Relaxed point defects in SrNb8O14 (Pbam)

Each is one defect in a periodic cell, named by the atoms that it adds and removes. Nearby atoms may have rearranged, and its site needn't be the most stable one. Unless it was free, the lattice is the bulk crystal's, which may come from another functional.

One interstitial As atom (AsNb32O56Sr4, charge -3), loosely relaxed in r2SCAN:
93
Lattice="9.2551 0 5.9489 -9.2551 0 5.9489 0 -10.2815 5.9489" pbc="T T T"
O -2.447 -1.85 2.969
Nb 1.095 -1.661 2.959
O -2.451 -4.268 4.508
O -4.595 -2.632 4.482
O 0.016 -2.511 4.478
O 2.172 -0.884 4.514
Nb -1.165 -5.933 4.577
Nb 1.152 -4.337 4.568
Nb -3.463 -0.803 4.569
Nb 5.767 -0.791 4.583
Nb 1.118 -6.912 5.942
O -2.476 -6.704 5.945
Sr 4.948 -4.599 5.94
O 2.481 -3.608 5.945
Nb -1.119 -3.451 5.945
Nb -5.733 -1.698 5.946
O -2.192 -1.602 5.945
Sr 0.002 -0.038 5.942
Sr 9.131 -0.049 5.945
Nb 3.487 -1.667 5.95
O 7.056 -1.611 5.953
Nb -1.168 -5.935 7.315
Nb 1.149 -4.336 7.319
Nb -3.463 -0.812 7.329
Nb 5.768 -0.791 7.323
O -2.218 -9.418 7.426
O -0.099 -7.773 7.378
O -2.455 -4.272 7.389
O 6.894 -4.217 7.421
O -4.601 -2.641 7.41
O 4.666 -2.602 7.417
O -9.179 -2.529 7.405
O 0.013 -2.507 7.417
O -7.004 -0.951 7.436
O 2.17 -0.88 7.387
O 2.058 -6.026 7.776
Nb 3.614 -6.894 8.702
O 4.654 -5.147 8.824
O 0.039 -10.276 8.867
Nb -1.083 -8.602 8.94
O 2.437 -8.485 8.942
O -2.154 -6.961 8.926
O 7.102 -6.957 8.918
O -0.088 -5.052 8.931
O 9.176 -5.06 8.909
Nb -3.555 -3.485 8.865
O -7.055 -3.308 8.944
O 2.194 -3.307 8.894
O -2.444 -1.854 8.935
Nb 1.088 -1.66 8.935
O -4.694 -0.139 8.936
O 4.564 -0.114 8.917
Nb 5.7 -3.489 8.978
Nb -5.643 -6.889 9.124
O -4.601 -5.15 9.072
O -4.258 -8.059 9.958
O -7.17 -6.027 10.063
O -2.1 -9.497 10.444
O 7.036 -9.417 10.422
O -0.017 -7.756 10.42
O 2.46 -6.03 10.447
O -2.358 -4.211 10.422
O -4.587 -2.599 10.433
O 0.077 -2.521 10.446
O 2.262 -0.948 10.4
Nb -5.822 -9.471 10.533
Nb 3.476 -9.478 10.521
O 9.157 -7.769 10.45
O 4.544 -7.667 10.473
Nb -1.12 -5.924 10.527
Nb 1.214 -4.388 10.506
O -7.386 -9.037 11.888
O 2.142 -8.764 11.897
Nb -3.475 -8.596 11.9
Nb 5.708 -8.593 11.899
Nb 1.167 -6.833 11.894
O -2.415 -6.708 11.894
Sr 4.516 -5.343 11.871
O 2.482 -3.587 11.892
Nb -1.048 -3.45 11.898
As -5.547 -7.077 11.99
Nb -5.815 -9.474 13.276
O -2.091 -9.507 13.333
Nb 3.473 -9.478 13.277
O 4.538 -7.657 13.324
O 2.474 -6.031 13.337
Nb -1.119 -5.927 13.263
Nb 1.216 -4.389 13.281
O -0.018 -7.759 13.37
O -4.214 -8.111 13.871
Nb -1.094 -8.604 14.848
O 0.034 -10.275 14.936
O 2.434 -8.479 14.86

One interstitial As atom (AsNb32O56Sr4, charge -1), loosely relaxed in r2SCAN:
93
Lattice="9.2551 0 5.9489 -9.2551 0 5.9489 0 -10.2815 5.9489" pbc="T T T"
O -2.464 -1.837 2.956
Nb 1.093 -1.658 2.951
O -0.002 -0.014 2.982
Nb 5.819 -0.745 4.425
O -2.423 -4.258 4.466
O 0.029 -2.538 4.456
Nb -1.106 -5.924 4.558
Nb 1.188 -4.332 4.567
O 2.126 -0.899 4.554
Nb -3.456 -0.798 4.57
Nb 1.135 -6.839 5.939
O -2.442 -6.716 5.921
Nb -1.125 -3.445 5.932
Nb -5.735 -1.693 5.939
Nb 3.52 -1.693 5.917
O 7.016 -1.586 5.895
Sr 0.024 -0.032 5.871
Sr 4.617 -5.157 5.964
O 2.469 -3.564 5.959
O -2.239 -1.588 5.958
Nb -1.167 -5.927 7.308
Nb 1.162 -4.357 7.316
O -4.549 -2.648 7.344
O -7.141 -0.894 7.301
Nb 5.801 -0.802 7.286
O -2.241 -9.413 7.449
O -0.056 -7.771 7.371
O -2.426 -4.269 7.395
O 6.838 -4.255 7.398
O 4.661 -2.622 7.389
O -9.229 -2.537 7.405
O 0.031 -2.506 7.386
O 2.223 -0.898 7.405
Nb -3.439 -0.754 7.43
O -4.627 -7.719 7.467
O 2.353 -6.012 7.465
As 5.491 -8.807 8.893
Nb -1.07 -8.59 8.9
O 2.274 -8.467 8.902
O -2.191 -6.982 8.907
Nb 3.601 -6.912 8.904
Nb -5.699 -6.823 8.906
O 7.197 -6.842 8.909
O -4.617 -5.151 8.9
O 4.643 -5.176 8.894
O -9.21 -5.104 8.906
O -0.023 -5.123 8.906
Nb -3.591 -3.46 8.907
Nb 5.689 -3.497 8.905
O -7.042 -3.285 8.905
O 2.2 -3.304 8.904
O -2.36 -1.866 8.903
Nb 1.073 -1.699 8.898
O -5.117 -0.649 8.902
O 4.608 -0.051 8.902
O -4.625 -7.719 10.344
O 2.354 -6.014 10.345
Nb 3.414 -9.477 10.418
O -2.241 -9.412 10.361
O -0.06 -7.768 10.439
O -6.784 -6.016 10.448
O -2.426 -4.268 10.414
O 4.66 -2.621 10.416
O 0.037 -2.507 10.424
O 2.226 -0.902 10.404
Nb -5.788 -9.501 10.497
Nb -1.167 -5.928 10.505
Nb 1.163 -4.355 10.494
O -4.55 -2.644 10.462
O 7.311 -9.433 10.687
O 4.334 -7.461 10.782
O -7.099 -8.777 11.868
O 2.157 -8.773 11.883
Nb -3.509 -8.586 11.867
Nb 5.743 -8.586 11.894
Nb 1.133 -6.837 11.87
O -2.441 -6.717 11.892
Sr 4.624 -5.154 11.857
O 2.47 -3.567 11.853
Nb -1.124 -3.444 11.878
Sr 0.038 -0.04 11.873
O -4.934 -7.462 12.968
O -1.933 -9.448 13.068
Nb 1.189 -4.335 13.245
Nb -5.847 -9.48 13.334
Nb 3.466 -9.501 13.253
O 2.47 -6.019 13.313
Nb -1.109 -5.923 13.257
O -0.001 -7.703 13.389
Nb -1.117 -8.677 14.85
O 0.018 -10.262 14.878
O 2.434 -8.448 14.851
O -0.002 -7.704 16.32

One interstitial As atom (AsNb32O56Sr4, charge +1), loosely relaxed in r2SCAN:
93
Lattice="9.2551 0 5.9489 -9.2551 0 5.9489 0 -10.2815 5.9489" pbc="T T T"
Sr -0.004 -0.073 0.114
O -2.427 -1.862 2.975
Nb 1.072 -1.689 2.958
O 4.528 -0.066 2.951
O -2.436 -4.252 4.497
O -4.605 -2.63 4.485
O 0.041 -2.508 4.491
O 2.196 -0.887 4.503
Nb -1.146 -5.883 4.599
Nb 1.164 -4.342 4.562
Nb -3.466 -0.802 4.574
Nb 5.8 -0.786 4.557
Nb 1.094 -6.841 5.921
O -2.452 -6.71 5.942
O 2.445 -3.582 5.94
Nb -1.132 -3.434 5.949
Nb -5.76 -1.704 5.941
Nb 3.52 -1.717 5.941
O 7.045 -1.611 5.947
Sr 0.025 -0.07 5.884
Sr -4.648 -5.079 6.048
O -2.171 -1.541 5.968
O 2.381 -6 7.334
Nb -1.173 -5.942 7.317
Nb 1.126 -4.351 7.3
Nb -3.495 -0.778 7.326
Nb 5.79 -0.821 7.32
O -2.197 -9.436 7.419
O -0.045 -7.757 7.406
O -2.436 -4.257 7.398
O 6.814 -4.257 7.399
O -4.599 -2.612 7.397
O 4.654 -2.637 7.412
O -9.236 -2.522 7.407
O 0.034 -2.532 7.404
O -7.08 -0.892 7.389
O 2.229 -0.936 7.416
O -4.651 -7.733 7.474
O 0.1 -0.027 8.724
O 0.021 -10.277 8.918
Nb -1.088 -8.612 8.929
O 2.508 -8.442 8.946
O -2.203 -6.99 8.909
Nb -5.718 -6.837 8.902
Nb 3.38 -6.688 8.896
O 4.646 -5.18 8.893
O -4.65 -5.14 8.861
O -0.036 -5.133 8.913
O 9.232 -5.132 8.915
Nb -3.566 -3.464 8.919
Nb 5.685 -3.451 8.928
O 2.235 -3.384 8.912
O -7.065 -3.308 8.908
O -2.448 -1.84 8.911
Nb 1.146 -1.793 8.915
O 4.624 -0.049 8.913
O 7.012 -6.941 8.987
As 5.532 -7.89 9.42
O -4.673 -7.712 10.348
O -2.196 -9.415 10.432
O -0.057 -7.75 10.424
O -6.834 -6.019 10.43
O 2.277 -5.994 10.407
O -2.46 -4.268 10.436
O -4.59 -2.605 10.423
O 0 -2.507 10.418
O 2.185 -0.915 10.404
O 7.322 -9.578 10.479
Nb -5.829 -9.515 10.472
Nb -1.202 -5.941 10.518
Nb 1.106 -4.334 10.521
Nb 3.417 -9.519 10.573
O 4.349 -7.349 10.802
O -7.162 -8.769 11.833
O 2.118 -8.746 11.928
Nb -3.558 -8.584 11.857
Nb 5.764 -8.606 11.931
Nb 1.074 -6.829 11.898
O -2.487 -6.708 11.897
Sr -4.656 -5.187 11.884
O 2.421 -3.576 11.886
Nb -1.149 -3.451 11.894
O -4.863 -7.599 13.056
Nb -5.833 -9.476 13.213
Nb 3.446 -9.519 13.278
O 2.409 -6.027 13.32
Nb -1.194 -5.91 13.254
Nb 1.142 -4.354 13.266
O -0.094 -7.756 13.351
O -2.322 -9.307 13.495
O 2.377 -8.437 14.839
Nb -0.857 -8.765 14.878
O -0.031 -7.72 16.322

One interstitial As atom (AsNb32O56Sr4, charge +3), loosely relaxed in r2SCAN:
93
Lattice="9.2551 0 5.9489 -9.2551 0 5.9489 0 -10.2815 5.9489" pbc="T T T"
Sr -0.136 -0.278 0.41
O 0.049 -5.148 3.012
O -2.356 -1.889 2.96
Nb 1.14 -1.741 3.038
O 0.031 -0.032 2.991
O -2.377 -4.282 4.492
O -4.547 -2.64 4.481
O 0.089 -2.541 4.525
O 2.238 -0.879 4.508
Nb -3.381 -0.818 4.497
Nb 5.815 -0.78 4.537
Nb -1.124 -5.925 4.612
Nb 1.227 -4.38 4.604
Nb -1.099 -3.446 5.949
Nb -5.742 -1.746 5.939
O -2.157 -1.559 5.923
O 7.116 -1.638 5.863
Sr 0.088 -0.006 5.889
O -2.419 -6.719 5.97
Sr -4.587 -5.121 5.977
O 2.49 -3.583 5.982
Nb 3.549 -1.715 5.952
Nb 1.139 -6.805 6.054
Sr 4.656 -5.126 6.084
Nb 5.856 -0.859 7.273
Nb -3.485 -0.781 7.272
O -2.14 -9.443 7.411
O 4.581 -7.672 7.428
O 2.447 -6.026 7.45
Nb -1.165 -5.933 7.358
Nb 1.192 -4.357 7.354
O 6.869 -4.284 7.419
O -2.386 -4.237 7.417
O 4.727 -2.674 7.377
O -9.162 -2.556 7.423
O -4.546 -2.565 7.386
O 0.02 -2.543 7.417
O 2.249 -0.935 7.447
O -4.597 -7.703 7.469
O -0.029 -7.706 7.485
O -6.986 -0.933 7.472
O -4.606 -5.03 8.708
O 4.786 -0.138 8.796
O 0.024 -5.166 8.949
O 4.66 -5.16 8.908
Nb 5.742 -3.489 8.916
O -2.38 -1.767 8.854
Nb 1.08 -1.827 8.912
Nb -1.028 -8.612 8.958
O 2.45 -8.442 8.965
O -2.16 -6.995 8.95
O 7.03 -6.946 8.962
Nb 3.592 -6.817 8.997
Nb -5.45 -6.673 8.965
Nb -3.433 -3.397 8.954
O -7.004 -3.347 8.96
O 2.284 -3.323 8.964
O 7.087 -9.38 10.438
O -6.805 -6.059 10.44
O -2.413 -4.308 10.418
O -0.016 -2.655 10.377
O -4.562 -2.601 10.4
O -2.165 -9.39 10.465
O 0.008 -7.791 10.478
O 4.637 -7.68 10.461
O -4.472 -7.292 10.457
O 2.467 -6.054 10.477
Nb 1.195 -4.402 10.543
Nb 3.487 -9.487 10.561
Nb -1.119 -5.984 10.554
O 1.882 -0.912 10.552
As -5.357 -9.76 10.937
Nb 5.792 -8.609 11.931
Nb -3.505 -8.492 11.853
O 2.486 -3.577 11.907
Nb -1.082 -3.497 11.901
O -7.449 -8.867 12.033
O 2.22 -8.757 11.951
Nb 1.173 -6.871 11.964
O -2.387 -6.728 11.965
Nb -5.84 -9.481 13.334
Nb 3.561 -9.542 13.315
O -2.229 -9.389 13.301
O 2.491 -6.013 13.347
Nb -1.098 -5.927 13.315
Nb 1.224 -4.385 13.295
O -0.049 -7.776 13.403
O 2.42 -8.25 14.654
O -4.623 -10.258 14.84
Nb -1.284 -8.586 14.792
O 0.167 -10.151 14.942
Nb 1.581 -9.17 16.003
O 0.058 -7.769 16.322

One interstitial As atom (AsNb32O56Sr4, charge -2, atomic moments summing to 0.9 μB), loosely relaxed in r2SCAN:
93
Lattice="9.2551 0 5.9489 -9.2551 0 5.9489 0 -10.2815 5.9489" pbc="T T T"
O -2.447 -1.851 2.969
Nb 1.083 -1.648 2.953
O -2.443 -4.276 4.504
O -4.598 -2.639 4.483
O 0.009 -2.505 4.475
O 2.17 -0.885 4.509
Nb -1.139 -5.925 4.576
Nb 1.146 -4.321 4.553
Nb -3.465 -0.811 4.568
Nb 5.765 -0.792 4.578
Nb 1.153 -6.961 5.944
O -2.432 -6.716 5.946
Sr 4.948 -4.596 5.941
O 2.476 -3.637 5.946
Nb -1.115 -3.454 5.946
Nb -5.736 -1.703 5.947
Nb 3.478 -1.671 5.949
O -2.195 -1.612 5.945
Sr 9.111 -0.059 5.944
Sr 0.005 -0.033 5.942
O 7.047 -1.613 5.952
Nb -1.148 -5.93 7.322
Nb 1.138 -4.319 7.338
Nb -3.464 -0.819 7.33
Nb 5.766 -0.793 7.325
O -2.22 -9.416 7.426
O -0.087 -7.771 7.386
O -2.447 -4.278 7.392
O 6.895 -4.218 7.424
O -4.603 -2.645 7.41
O 4.662 -2.601 7.419
O -9.183 -2.526 7.403
O 0.004 -2.499 7.42
O -7.003 -0.95 7.44
O 2.167 -0.881 7.389
O 2.083 -5.995 7.733
Nb 3.625 -6.895 8.71
O 4.649 -5.147 8.813
O 0.035 -10.268 8.862
Nb -1.093 -8.605 8.946
O 2.434 -8.475 8.935
O -2.15 -6.954 8.916
O 7.11 -6.949 8.933
O -0.084 -5.056 8.936
O 9.181 -5.06 8.907
Nb -3.554 -3.485 8.867
O 2.177 -3.309 8.887
O -2.445 -1.854 8.934
Nb 1.078 -1.648 8.941
O -4.695 -0.132 8.932
O 4.563 -0.113 8.919
Nb 5.701 -3.488 8.976
O -7.075 -3.312 8.951
Nb -5.629 -6.891 9.118
O -4.604 -5.149 9.074
O -4.251 -8.059 9.957
O -7.148 -6.002 10.107
O -2.102 -9.501 10.445
O 7.035 -9.415 10.422
O -0.021 -7.759 10.42
O 9.17 -7.765 10.445
O 2.456 -6.035 10.439
O -2.358 -4.213 10.42
O -4.591 -2.598 10.43
O 0.073 -2.52 10.445
O 2.26 -0.947 10.398
Nb -5.821 -9.474 10.528
Nb 3.468 -9.476 10.517
O 4.547 -7.663 10.471
Nb -1.126 -5.927 10.531
Nb 1.214 -4.389 10.509
O -7.397 -9.047 11.891
O 2.141 -8.765 11.897
Nb -3.476 -8.606 11.899
Nb 5.714 -8.588 11.898
Nb 1.168 -6.838 11.895
O -2.418 -6.715 11.897
Sr 4.518 -5.342 11.872
O 2.48 -3.587 11.892
Nb -1.055 -3.448 11.898
As -5.549 -7.078 11.979
Nb -5.817 -9.478 13.278
O -2.095 -9.508 13.335
Nb 3.466 -9.477 13.28
O 4.542 -7.655 13.325
O 2.468 -6.034 13.345
Nb -1.125 -5.929 13.263
Nb 1.215 -4.39 13.278
O -0.021 -7.761 13.371
O -4.214 -8.099 13.862
Nb -1.101 -8.607 14.842
O 0.032 -10.265 14.943
O 2.432 -8.471 14.865
